Relaxed structures from a DFT study of an O vacancy near the interface of HfO2/SiO2 on Si0.75Ge0.25(001) strained to Si

They can include metastable forms and reference structures, such as a clean host or a free molecule. Learned potentials proposed many of the starting structures, and made any amorphous part.

A reaction's end (Ge22H6Hf33O129Si100), relaxed in r2SCAN:
290
Lattice="10.8885 0 0 0 10.8885 0 1.0626 -0.3853 38.1647" pbc="T T T"
O 2.856 2.764 0.083
O 8.326 8.133 0.134
Si 4.061 3.863 0.226
Si 9.489 9.271 0.205
Si 1.605 1.75 0.331
Si 2.013 7.062 0.295
Si 4.086 9.392 0.296
Si 7.217 6.981 0.408
Si 7.514 1.804 0.491
Si 9.156 3.574 0.496
Si 0.259 8.14 1.508
Ge 2.839 0.06 1.554
Si 8.528 0.052 1.642
Si 5.691 2.776 1.617
Si 3.083 5.508 1.643
Ge 5.605 8.181 1.645
Ge 8.316 5.392 1.745
Ge 0.082 2.756 1.774
Si 4.311 1.377 2.952
Ge 1.575 4.211 3.008
Si 9.825 6.791 2.975
Si 1.535 9.522 2.984
Ge 7.038 9.614 2.985
Si 6.931 4.091 3.148
Si 4.35 6.805 3.122
Si 9.782 1.293 3.185
Si 5.631 0.043 4.39
Ge 2.951 2.739 4.374
Si 8.364 2.714 4.442
Si 0.22 5.508 4.449
Si 2.929 8.2 4.385
Ge 8.422 8.161 4.368
Si 0.274 -0.043 4.485
Si 5.667 5.473 4.53
Si 1.608 1.369 5.821
Si 6.996 1.368 5.773
Si 4.277 4.107 5.807
Si 9.755 4.095 5.798
Si 7.06 6.829 5.845
Si 1.585 6.853 5.774
Si 4.305 9.548 5.788
Si 9.761 9.522 5.797
Si 2.987 0.045 7.188
Ge 8.376 0.006 7.164
Si 0.231 2.732 7.183
Ge 5.635 2.718 7.167
Ge 2.925 5.484 7.186
Si 8.433 5.471 7.195
Ge 0.203 8.15 7.193
Si 5.678 8.196 7.19
Si 4.318 1.371 8.612
Si 9.763 1.367 8.558
Si 1.563 4.107 8.575
Ge 7.026 4.113 8.569
Si 4.338 6.821 8.574
Si 9.746 6.802 8.625
Si 7.031 9.535 8.592
Ge 1.593 9.569 8.569
Si 11.057 -0.008 9.948
Si 2.973 2.795 9.925
Si 5.715 0.029 9.968
Ge 8.388 2.695 9.988
Si 5.66 5.468 9.97
Si 11.119 5.455 9.98
Ge 2.988 8.183 9.99
Si 8.383 8.183 9.977
Si 1.579 1.394 11.155
Si 9.722 4.128 11.321
Si 7.005 6.829 11.325
Si 4.4 9.566 11.333
Si 7.038 1.325 11.441
Si 4.341 4.113 11.383
Si 1.587 6.814 11.364
Si 9.716 9.529 11.404
Ge 2.979 0.111 12.548
Ge 11.086 2.668 12.559
Ge 8.346 5.48 12.747
Si 3.022 5.552 12.726
Si 11.107 8.159 12.745
Si 5.7 2.731 12.787
Ge 5.71 8.186 12.8
Si 8.353 -0.06 12.871
Ge 1.606 4.087 13.879
Si 1.657 9.603 13.918
Si 4.345 1.323 14.101
Si 9.8 1.331 14.074
Si 6.995 4.107 14.211
Si 9.741 6.826 14.171
Si 4.271 6.917 14.243
Ge 7.064 9.443 14.462
H 10.023 9.165 15.143
Si 2.718 2.549 15.218
Si 0.597 0.243 15.328
Si 8.733 2.957 15.337
Si 10.959 5.18 15.257
Si 3.261 8.775 15.399
Si 5.848 5.743 15.537
H 9.546 9.659 15.46
Si 5.075 10.404 15.452
O 1.627 1.442 15.693
O 9.865 4.059 15.827
Si 8.312 7.735 15.901
O 7.093 6.649 16.114
H 0.85 5.781 16.36
O 3.086 3.321 16.597
O 8.176 2.164 16.659
O 11.293 10.448 16.812
H 5.289 -0.032 16.858
O 5.019 5.376 16.896
O 2.45 8.661 16.859
Si 1.244 9.379 17.701
O 6.447 3.538 18
Si 7.825 2.699 18.146
Si 2.561 3.32 18.126
O 9.978 5.875 18.093
O 1.038 3.93 18.23
Si 9.632 7.469 18.181
O 11.049 8.269 18.177
Si 5.26 4.601 18.287
O 2.618 1.807 18.683
O 9.188 3.443 18.658
O 3.797 4.124 18.845
Si 10.467 4.469 18.776
O 1.907 10.146 18.966
O 7.383 1.495 19.106
O 5.904 5.532 19.445
Si 2.025 0.707 19.698
O 8.919 7.737 19.673
O 11.42 1.253 20.053
O 6.606 10.071 20.116
O 10.693 4.748 20.342
Si 7.476 0.542 20.393
O 9.074 0.255 20.561
O 2.905 0.583 21.041
Si 6.353 5.167 20.959
Si 10.332 1.02 21.198
O 7.797 4.51 21.227
Si 9.161 7.979 21.277
Hf 5.962 8.796 21.454
O 5.259 4.133 21.602
O 6.344 6.65 21.643
O 10.358 8.914 21.638
O 7.034 1.203 21.791
O 3.236 5.746 21.807
O 9.995 2.412 22.036
Hf 9.693 4.462 21.955
O 4.109 8.229 22.024
O 7.838 8.569 22.144
O 9.275 6.574 22.152
O 2.819 3.137 22.333
Si 3.863 4.355 22.35
O 1.517 7.669 22.288
O 10.947 0.248 22.487
Si 2.985 7.172 22.511
O 5.356 10.274 22.721
Hf 3.116 1.023 22.954
Hf 11.53 9.207 23.232
O 11.264 4.812 23.281
Hf 7.566 6.639 23.447
O 2.527 9.94 23.43
Hf 6.545 0.846 23.682
O 4.875 1.96 23.736
O 1.538 1.797 23.863
O 3.811 4.6 24.004
O 6.449 5.017 23.959
Hf 10.392 1.524 24.104
O 8.371 1.983 24.143
O 8.835 4.869 24.073
O 3.319 7.202 24.186
O 5.857 7.62 24.163
Hf 1.811 3.816 24.311
Hf 4.402 9.185 24.261
O 11.429 7.817 24.789
Hf 10.403 6.021 24.877
O 8.703 7.446 24.916
O 10.597 10.589 24.881
O 6.183 10.145 25.037
Hf 7.476 3.609 25.148
Hf 5.019 5.928 25.123
O 3.678 0.332 25.187
O 10.966 3.069 25.4
O 1.353 5.471 25.607
O 6.555 1.669 25.693
Hf 4.518 2.198 25.869
O 2.685 2.995 26.034
O 5.562 4.011 26.066
Hf 2.127 7.31 26.145
O 3.687 8.765 26.166
O 6.672 6.271 26.467
O 3.734 6.022 26.647
O 9.758 5.989 26.749
O 8.571 9.761 26.665
Hf 6.784 -0.253 26.902
Hf 8.272 7.58 26.918
Hf 10.492 10.409 26.931
O 1.426 0.767 26.992
O 7.97 3.752 27.042
O 1.252 9.109 27.006
Hf 2.99 10.465 27.04
O 9.897 1.444 27.176
Hf 0.911 2.707 27.297
O 4.665 0.873 27.488
O 6.467 8.806 27.702
Hf 6.484 4.909 28.032
O 1.913 6.893 28.208
O 9.948 7.938 28.158
O 7.24 1.126 28.334
O 10.364 3.908 28.343
Hf 8.85 2.489 28.518
O 2.219 3.781 28.458
O 4.884 3.651 28.587
Hf 3.35 5.467 28.63
O 7.997 6.167 28.69
Hf 9.929 5.85 28.893
O 5.198 6.377 28.99
O 2.747 9.71 29.003
O 10.597 10.325 29.019
Hf 11.697 8.505 29.119
Hf 5.576 1.87 29.351
O 0.904 1.862 29.493
O 7.277 3.466 29.547
Hf 5.746 8.317 29.535
O 5.384 10.473 29.802
O 3.707 1.497 30.04
Hf 2.338 2.964 30.343
O 11.041 6.934 30.257
O 9.255 1.872 30.412
O 2.883 5.105 30.52
O 7.362 8.199 30.517
Hf 10.88 0.484 30.727
Hf 3.579 10.349 30.66
O 9.521 4.656 30.885
O 4.38 8.46 31.031
O 0.908 9.354 31.029
O 5.835 2.495 31.383
Hf 7.911 3.237 31.538
O 1.929 0.85 31.749
O 1.041 3.681 31.799
Si 10.561 4.496 32.103
Si 7.694 8.401 32.085
O 3.49 3.377 32.213
O 7.06 4.921 32.224
O 9.157 7.842 32.35
Hf 11.149 7.864 32.288
O 9.865 0.087 32.421
O 2.378 7.205 32.407
O 7.445 9.948 32.459
Hf 2.499 5.177 32.604
Si 4.818 2.594 32.662
O 7.794 1.702 32.776
O 11.219 5.808 32.765
O 3.196 9.831 32.844
O 6.486 7.585 32.903
O 4.245 1.112 33.033
Si 8.394 0.241 33.069
Si 2.733 0.47 33.136
O 4.711 5.937 33.087
Hf 4.039 7.945 33.106
O 9.747 3.579 33.207
Si 6.361 5.932 33.239
O 5.428 3.311 33.996
O 11.185 8.71 34.084
O 1.915 0.775 34.459
O 2.427 5.183 34.568
O 8.254 0.057 34.694
O 7.173 5.834 34.654
Si 9.97 3.427 34.868
O 3.403 7.597 34.964
O 11.498 2.877 35.209
O 8.779 2.498 35.409
O 9.627 4.906 35.411
O 9.249 7.462 35.395
O 3.479 2.536 35.479
Si 5.107 2.789 35.526
Si 10.749 8.127 35.517
Si 1.947 1.954 35.583
Si 8.478 6.052 35.611
Si 2.43 6.433 35.592
Si 7.799 1.23 35.709
O 6.186 1.556 35.659
O 11.81 6.96 35.875
O 5.445 3.78 36.78
O 10.816 9.198 36.77
O 1.859 1.265 37.047
O 2.847 5.865 37.063
O 7.872 5.975 37.117
O 8.124 0.767 37.214
H 10.716 3.628 37.343
H 5.806 9.583 37.257
O 4.037 7.909 37.976

A reaction's end (Ge22H6Hf33O129Si100), relaxed in r2SCAN:
290
Lattice="10.8885 0 0 0 10.8885 0 1.0626 -0.3853 38.1647" pbc="T T T"
O 2.867 2.771 0.085
O 8.339 8.14 0.134
Si 4.072 3.87 0.224
Si 9.501 9.279 0.203
Si 1.617 1.757 0.333
Si 2.026 7.071 0.296
Si 4.101 9.4 0.296
Si 7.229 6.988 0.409
Si 7.527 1.812 0.493
Si 9.17 3.582 0.496
Si 0.274 8.152 1.508
Ge 2.856 0.069 1.555
Si 8.544 0.061 1.643
Si 5.705 2.788 1.618
Si 3.099 5.517 1.643
Ge 5.62 8.192 1.647
Ge 8.332 5.402 1.745
Ge 0.097 2.766 1.776
Si 4.326 1.387 2.953
Ge 1.591 4.221 3.01
Si 9.841 6.802 2.976
Si 1.551 9.533 2.984
Ge 7.055 9.624 2.987
Si 6.947 4.102 3.148
Si 4.366 6.814 3.122
Si 9.798 1.303 3.185
Si 5.65 0.055 4.392
Si 8.381 2.726 4.442
Ge 2.968 2.75 4.377
Si 2.947 8.212 4.385
Ge 8.441 8.174 4.371
Si 0.293 -0.031 4.485
Si 0.239 5.52 4.451
Si 5.686 5.486 4.531
Si 1.625 1.379 5.824
Si 7.016 1.381 5.775
Si 4.297 4.12 5.808
Si 9.773 4.107 5.799
Si 7.079 6.841 5.848
Si 1.606 6.866 5.776
Si 9.783 9.536 5.799
Si 4.323 9.559 5.788
Ge 8.399 0.022 7.164
Si 3.006 0.055 7.189
Si 0.249 2.746 7.185
Ge 5.656 2.734 7.168
Ge 2.949 5.5 7.188
Si 8.453 5.484 7.197
Ge 0.226 8.164 7.195
Si 5.697 8.21 7.193
Si 4.338 1.385 8.608
Si 9.781 1.386 8.564
Si 1.585 4.121 8.573
Ge 7.044 4.13 8.574
Si 4.362 6.833 8.582
Si 9.769 6.815 8.624
Ge 1.62 9.576 8.577
Si 7.054 9.551 8.589
Si 11.081 0.008 9.945
Si 2.998 2.812 9.922
Si 5.739 0.048 9.961
Ge 8.404 2.717 9.997
Si 5.686 5.485 9.983
Si 11.144 5.469 9.979
Ge 3.015 8.189 10.005
Si 8.406 8.197 9.972
Si 1.605 1.41 11.148
Si 9.744 4.154 11.324
Si 7.038 6.85 11.336
Si 4.442 9.581 11.332
Si 7.044 1.349 11.445
Si 4.361 4.126 11.39
Si 1.608 6.815 11.376
Si 9.739 9.544 11.394
Ge 3.017 0.13 12.53
Ge 11.107 2.684 12.547
Si 3.042 5.549 12.746
Si 11.13 8.177 12.738
Si 8.372 -0.039 12.85
Si 5.711 2.753 12.809
Ge 8.388 5.517 12.766
Ge 5.76 8.217 12.817
Ge 1.623 4.07 13.898
Si 1.695 9.613 13.878
Si 9.807 1.346 14.048
Si 4.351 1.329 14.116
Si 7.028 4.137 14.215
Si 4.304 6.937 14.236
Si 9.796 6.87 14.2
Ge 7.134 9.496 14.485
Si 2.683 2.492 15.245
Si 0.568 0.199 15.267
Si 8.755 2.968 15.334
Si 10.988 5.189 15.269
Si 3.28 8.787 15.382
Si 5.901 5.796 15.532
Si 5.104 10.413 15.458
O 1.605 1.368 15.75
O 9.885 4.071 15.827
Si 8.384 7.799 15.921
O 7.136 6.728 16.091
H 0.882 5.773 16.38
O 3.068 3.3 16.598
O 8.2 2.165 16.651
O 11.14 10.264 16.657
O 2.442 8.666 16.829
H 5.295 -0.022 16.868
O 5.07 5.427 16.893
Si 1.198 9.359 17.638
O 6.452 3.538 17.962
Si 7.833 2.704 18.133
Si 2.562 3.348 18.132
O 9.963 5.877 18.093
O 1.04 3.955 18.238
Si 9.64 7.473 18.198
O 11.077 8.239 18.226
Si 5.281 4.611 18.265
O 2.631 1.856 18.729
O 9.19 3.449 18.655
O 3.806 4.17 18.813
Si 10.462 4.48 18.782
O 1.843 10.227 18.845
O 7.386 1.515 19.105
H 5.02 8.415 19.271
O 5.93 5.514 19.444
H 5.03 7.69 19.489
Si 1.994 0.727 19.679
O 8.908 7.74 19.679
O 11.396 1.28 20.047
O 6.604 10.105 20.116
O 10.681 4.757 20.349
Si 7.47 0.57 20.399
O 9.064 0.27 20.578
O 2.86 0.533 21.024
Si 6.346 5.147 20.969
Si 10.327 1.032 21.206
O 7.788 4.494 21.241
Si 9.135 7.978 21.286
Hf 5.932 8.785 21.403
O 5.241 4.116 21.59
O 6.316 6.633 21.647
O 10.328 8.915 21.659
O 7.017 1.239 21.787
O 3.231 5.741 21.807
Hf 9.686 4.465 21.966
O 9.992 2.418 22.052
O 4.104 8.223 22.096
O 7.798 8.56 22.127
O 9.251 6.572 22.156
O 2.8 3.123 22.311
Si 3.846 4.339 22.342
O 1.507 7.666 22.288
O 10.953 0.251 22.483
Si 2.967 7.155 22.533
O 5.344 10.267 22.698
Hf 3.095 1.004 22.938
Hf 11.515 9.202 23.24
O 11.259 4.816 23.285
O 2.51 9.934 23.434
Hf 7.541 6.631 23.453
Hf 6.525 0.838 23.668
O 4.85 1.945 23.722
O 1.533 1.792 23.868
O 3.798 4.576 23.998
O 6.436 4.999 23.958
Hf 10.383 1.516 24.112
O 8.363 1.966 24.147
O 8.825 4.861 24.075
O 3.295 7.169 24.204
O 5.843 7.594 24.192
Hf 4.4 9.165 24.243
Hf 1.797 3.807 24.315
O 11.418 7.806 24.792
Hf 10.389 6.014 24.883
O 8.688 7.436 24.917
O 10.589 10.576 24.879
O 6.174 10.13 25.022
Hf 7.465 3.594 25.149
Hf 5.004 5.904 25.131
O 3.667 0.324 25.183
O 10.955 3.061 25.401
O 1.337 5.459 25.617
O 6.536 1.656 25.679
Hf 4.5 2.182 25.856
O 2.672 2.99 26.04
O 5.55 3.994 26.068
Hf 2.117 7.299 26.148
O 3.674 8.756 26.155
O 6.664 6.252 26.472
O 3.723 6.007 26.655
O 8.559 9.752 26.661
O 9.742 5.979 26.753
Hf 6.772 -0.262 26.889
Hf 8.259 7.57 26.92
Hf 10.481 10.398 26.932
O 1.415 0.757 26.991
O 7.958 3.738 27.043
O 1.241 9.099 27.006
Hf 2.981 10.453 27.032
O 9.888 1.433 27.172
Hf 0.905 2.698 27.302
O 4.652 0.866 27.484
O 6.454 8.8 27.697
Hf 6.476 4.898 28.039
O 1.907 6.886 28.214
O 9.938 7.931 28.157
O 7.228 1.116 28.323
O 10.352 3.897 28.344
Hf 8.84 2.476 28.515
O 2.209 3.776 28.464
O 4.874 3.648 28.6
Hf 3.344 5.46 28.638
O 7.988 6.157 28.698
Hf 9.92 5.841 28.895
O 5.192 6.372 28.994
O 2.74 9.701 28.998
O 10.588 10.318 29.02
Hf 11.69 8.497 29.118
Hf 5.567 1.859 29.349
O 0.898 1.854 29.495
O 7.272 3.454 29.547
Hf 5.74 8.313 29.535
O 5.375 10.468 29.802
O 3.699 1.489 30.041
Hf 2.333 2.956 30.347
O 11.032 6.928 30.258
O 9.247 1.86 30.411
O 2.875 5.098 30.528
O 7.358 8.203 30.516
Hf 10.874 0.476 30.727
Hf 3.567 10.341 30.657
O 9.518 4.646 30.888
O 4.374 8.453 31.031
O 0.908 9.347 31.027
O 5.832 2.484 31.384
Hf 7.906 3.228 31.537
O 1.924 0.843 31.752
O 1.037 3.671 31.805
Si 10.558 4.488 32.106
Si 7.692 8.398 32.085
O 3.489 3.37 32.216
O 7.058 4.913 32.226
O 9.154 7.838 32.349
Hf 11.147 7.856 32.287
O 9.863 0.081 32.424
O 2.376 7.197 32.409
O 7.443 9.943 32.467
Hf 2.496 5.169 32.61
Si 4.816 2.586 32.663
O 7.793 1.697 32.781
O 11.216 5.801 32.766
O 3.192 9.824 32.844
O 6.484 7.579 32.9
O 4.243 1.106 33.037
Si 8.393 0.237 33.074
Si 2.731 0.463 33.138
O 4.711 5.931 33.092
Hf 4.037 7.939 33.104
O 9.745 3.573 33.212
Si 6.362 5.926 33.24
O 5.43 3.304 33.995
O 11.188 8.705 34.081
O 1.916 0.771 34.463
O 2.426 5.182 34.574
O 8.256 0.056 34.7
O 7.177 5.833 34.654
Si 9.972 3.425 34.872
O 3.404 7.598 34.964
O 11.5 2.875 35.213
O 8.782 2.497 35.416
O 9.63 4.905 35.414
O 9.252 7.462 35.396
O 3.482 2.536 35.482
Si 5.11 2.787 35.527
Si 10.753 8.127 35.517
Si 1.951 1.953 35.585
Si 8.482 6.052 35.612
Si 2.433 6.434 35.596
Si 7.802 1.229 35.714
O 6.189 1.554 35.666
O 11.813 6.962 35.881
O 5.452 3.784 36.777
O 10.822 9.204 36.766
O 1.867 1.267 37.052
O 2.855 5.872 37.066
O 7.878 5.98 37.12
O 8.13 0.769 37.22
H 10.731 3.638 37.344
H 5.82 9.591 37.257
O 4.053 7.916 37.977

A reaction's end (Ge22H6Hf33O129Si100), relaxed in r2SCAN:
290
Lattice="10.8885 0 0 0 10.8885 0 1.0626 -0.3853 38.1647" pbc="T T T"
O 2.801 2.808 0.075
O 8.265 8.178 0.111
Si 4.015 3.896 0.215
Si 9.441 9.303 0.185
Si 4.017 9.422 0.242
Si 1.562 1.781 0.325
Si 1.959 7.086 0.292
Si 7.17 7.013 0.384
Si 7.471 1.835 0.479
Si 9.104 3.607 0.462
Ge 2.79 0.088 1.518
Si 0.201 8.17 1.481
Si 8.482 0.087 1.618
Si 5.64 2.808 1.589
Si 3.038 5.543 1.627
Ge 5.538 8.216 1.587
Ge 10.912 2.793 1.742
Ge 8.265 5.424 1.711
Si 4.248 1.414 2.907
Si 9.759 6.831 2.934
Si 1.472 9.562 2.941
Ge 6.963 9.656 2.922
Ge 1.507 4.256 2.965
Si 6.871 4.134 3.108
Si 4.294 6.855 3.086
Si 9.722 1.337 3.154
Si 5.562 0.08 4.333
Ge 2.878 2.777 4.313
Si 2.861 8.243 4.337
Ge 8.34 8.204 4.295
Si 0.21 -0.004 4.439
Si 8.296 2.756 4.398
Si 0.15 5.551 4.4
Si 5.605 5.518 4.482
Si 6.916 1.41 5.71
Si 4.199 4.149 5.735
Si 9.68 4.146 5.741
Si 1.508 6.9 5.715
Si 4.229 9.598 5.727
Si 9.67 9.563 5.719
Si 1.535 1.419 5.762
Si 6.99 6.887 5.781
Ge 8.293 0.047 7.087
Si 2.908 0.095 7.118
Ge 5.545 2.759 7.091
Si 11.043 2.784 7.114
Ge 2.844 5.521 7.108
Si 8.353 5.53 7.122
Si 5.598 8.246 7.117
Ge 10.988 8.191 7.109
Si 4.224 1.427 8.543
Si 9.666 1.427 8.462
Si 1.484 4.155 8.508
Ge 6.925 4.181 8.463
Si 4.246 6.869 8.477
Ge 1.473 9.629 8.457
Si 6.94 9.592 8.515
Si 9.663 6.846 8.559
Si 10.969 0.07 9.844
Ge 2.85 8.221 9.84
Si 5.619 0.089 9.886
Si 2.881 2.845 9.867
Ge 8.29 2.776 9.861
Si 5.55 5.508 9.871
Si 11.039 5.496 9.912
Si 8.29 8.234 9.888
Si 1.471 1.457 11.094
Si 9.639 4.148 11.227
Si 6.904 6.857 11.201
Si 4.226 9.609 11.158
Si 6.929 1.456 11.312
Si 4.237 4.177 11.322
Si 1.513 6.862 11.276
Si 9.633 9.612 11.27
Ge 2.869 0.146 12.449
Ge 10.981 2.71 12.529
Ge 8.262 5.509 12.61
Ge 5.484 8.19 12.558
Si 11.038 8.249 12.597
Si 8.274 0.091 12.663
Si 5.597 2.816 12.732
Si 2.906 5.585 12.688
Si 1.567 9.644 13.842
Ge 1.46 4.158 13.885
Si 9.651 6.926 13.945
Si 4.186 1.403 13.997
Si 9.691 1.355 14.045
Ge 6.792 9.634 13.963
Si 6.943 4.18 14.145
Si 4.189 6.948 14.176
Si 2.563 2.56 15.194
Si 10.793 5.323 15.205
Si 8.077 8.123 15.188
Si 0.479 0.215 15.295
Si 8.655 3.017 15.31
Si 3.19 8.817 15.305
Si 4.972 10.48 15.281
Si 5.888 5.892 15.45
O 1.489 1.437 15.719
O 9.725 4.187 15.779
O 7.047 6.996 15.828
H 8.707 8.95 16.237
H 0.655 5.949 16.314
O 3.115 3.289 16.539
H 5.372 -0.03 16.667
O 8.196 2.21 16.66
O 11.154 10.283 16.712
O 2.424 8.68 16.786
O 5.287 5.453 16.904
H 8.814 7.682 17.655
Si 1.236 9.376 17.672
Si 2.723 3.317 18.107
O 6.609 3.56 18.144
Si 7.96 2.668 18.195
O 1.2 3.878 18.286
Si 5.44 4.662 18.298
O 10.25 5.799 18.34
O 11.192 8.258 18.381
Si 9.867 7.345 18.588
O 2.831 1.829 18.709
O 9.364 3.351 18.684
O 3.953 4.173 18.755
O 1.937 10.254 18.839
Si 10.652 4.343 18.912
O 7.552 1.426 19.13
O 6.012 5.587 19.504
Si 2.151 0.738 19.676
O 0.685 1.34 20.082
O 9.172 7.564 20.053
O 6.836 9.982 20.187
Si 7.664 0.486 20.435
O 10.849 4.54 20.494
O 9.271 0.237 20.622
O 3.028 0.52 21.012
Si 6.453 5.151 21.007
Si 10.525 1.018 21.249
O 7.908 4.504 21.267
Hf 6.088 8.73 21.506
O 5.339 4.119 21.616
Si 9.277 7.92 21.612
O 6.459 6.601 21.748
O 7.181 1.148 21.822
O 3.287 5.71 21.852
O 10.359 8.979 21.954
O 10.091 2.354 22.138
Hf 9.77 4.396 22.069
O 4.229 8.164 22.062
O 2.902 3.088 22.31
O 1.612 7.689 22.32
Si 3.931 4.314 22.361
O 7.897 8.483 22.359
O 11.248 0.277 22.501
O 9.441 6.519 22.461
Si 3.068 7.146 22.552
O 5.496 10.197 22.756
Hf 3.185 1.003 22.927
O 11.341 4.757 23.365
Hf 0.799 9.217 23.364
O 2.701 9.92 23.463
Hf 7.606 6.563 23.599
Hf 6.644 0.79 23.706
O 4.946 1.872 23.739
O 1.679 1.788 23.958
O 3.885 4.528 24.027
O 6.501 4.921 24.025
Hf 10.511 1.501 24.151
O 8.471 1.909 24.216
O 8.898 4.783 24.201
O 3.387 7.154 24.229
O 5.913 7.541 24.279
Hf 4.506 9.146 24.326
Hf 1.9 3.793 24.392
Hf 10.466 6.001 24.921
O 11.524 7.788 24.859
O 10.706 10.558 24.915
O 8.769 7.41 25.018
O 6.275 10.096 25.077
Hf 7.542 3.533 25.224
Hf 5.065 5.847 25.186
O 3.768 0.278 25.274
O 11.048 3.013 25.459
O 6.613 1.613 25.723
O 1.413 5.436 25.67
Hf 4.571 2.133 25.891
O 2.765 2.975 26.116
O 5.619 3.946 26.142
Hf 2.199 7.27 26.212
O 3.754 8.722 26.222
O 6.738 6.211 26.513
O 3.792 5.966 26.704
O 8.646 9.728 26.713
O 9.839 5.953 26.806
Hf 6.868 10.602 26.942
O 1.495 0.727 27.041
Hf 8.332 7.54 26.995
Hf 10.562 10.375 26.981
O 8.03 3.706 27.111
O 1.32 9.074 27.062
Hf 3.06 10.427 27.1
O 9.956 1.403 27.222
Hf 0.976 2.665 27.359
O 4.723 0.866 27.55
O 6.524 8.778 27.74
Hf 6.542 4.87 28.089
O 10.006 7.905 28.217
O 1.986 6.863 28.268
O 7.296 1.088 28.38
O 10.423 3.862 28.392
O 2.263 3.752 28.519
Hf 8.912 2.444 28.57
O 4.926 3.65 28.672
Hf 3.419 5.422 28.694
O 8.058 6.124 28.74
Hf 9.992 5.803 28.936
O 5.257 6.356 29.036
O 2.802 9.676 29.063
O 10.65 10.292 29.057
Hf 0.867 8.466 29.167
Hf 5.619 1.842 29.383
O 0.944 1.819 29.529
O 7.323 3.416 29.588
Hf 5.779 8.297 29.568
O 5.434 10.452 29.849
O 3.748 1.47 30.08
O 11.101 6.888 30.299
Hf 2.37 2.925 30.39
O 9.302 1.839 30.467
O 7.401 8.171 30.534
O 2.921 5.075 30.573
Hf 3.633 10.331 30.709
Hf 10.917 0.444 30.772
O 9.548 4.632 30.902
O 4.419 8.435 31.072
O 0.928 9.321 31.072
O 5.859 2.469 31.416
Hf 7.94 3.204 31.576
O 1.96 0.819 31.777
O 1.056 3.647 31.831
Si 10.58 4.468 32.124
Si 7.718 8.36 32.107
O 7.07 4.894 32.223
O 3.499 3.335 32.255
Hf 11.168 7.825 32.315
O 2.393 7.175 32.436
O 9.175 7.79 32.375
O 9.887 0.05 32.459
O 7.47 9.906 32.486
Hf 2.514 5.146 32.639
Si 4.837 2.563 32.685
O 7.805 1.661 32.8
O 11.235 5.771 32.803
O 6.497 7.549 32.911
O 3.22 9.801 32.882
Si 8.41 0.203 33.095
O 4.272 1.077 33.061
O 4.717 5.903 33.106
Hf 4.056 7.913 33.133
Si 2.756 0.439 33.168
O 9.735 3.555 33.212
Si 6.367 5.897 33.241
O 5.442 3.299 34.009
O 11.195 8.707 34.09
O 1.917 0.753 34.473
O 2.426 5.16 34.6
O 8.247 0.031 34.719
O 7.177 5.8 34.652
Si 9.957 3.41 34.874
O 3.409 7.572 34.987
O 11.486 2.863 35.197
O 8.762 2.485 35.412
O 9.625 4.893 35.411
O 9.247 7.45 35.385
O 3.469 2.526 35.474
Si 5.096 2.784 35.532
Si 10.742 8.126 35.517
Si 1.936 1.948 35.578
Si 8.477 6.041 35.604
Si 2.42 6.42 35.609
Si 7.779 1.217 35.711
O 6.167 1.545 35.672
O 11.803 6.962 35.885
O 5.422 3.793 36.772
O 10.79 9.213 36.753
O 1.827 1.271 37.043
O 2.814 5.849 37.082
O 7.852 5.979 37.101
O 8.094 0.76 37.218
H 5.721 9.608 37.193
H 10.672 3.655 37.312
O 3.955 7.944 37.946
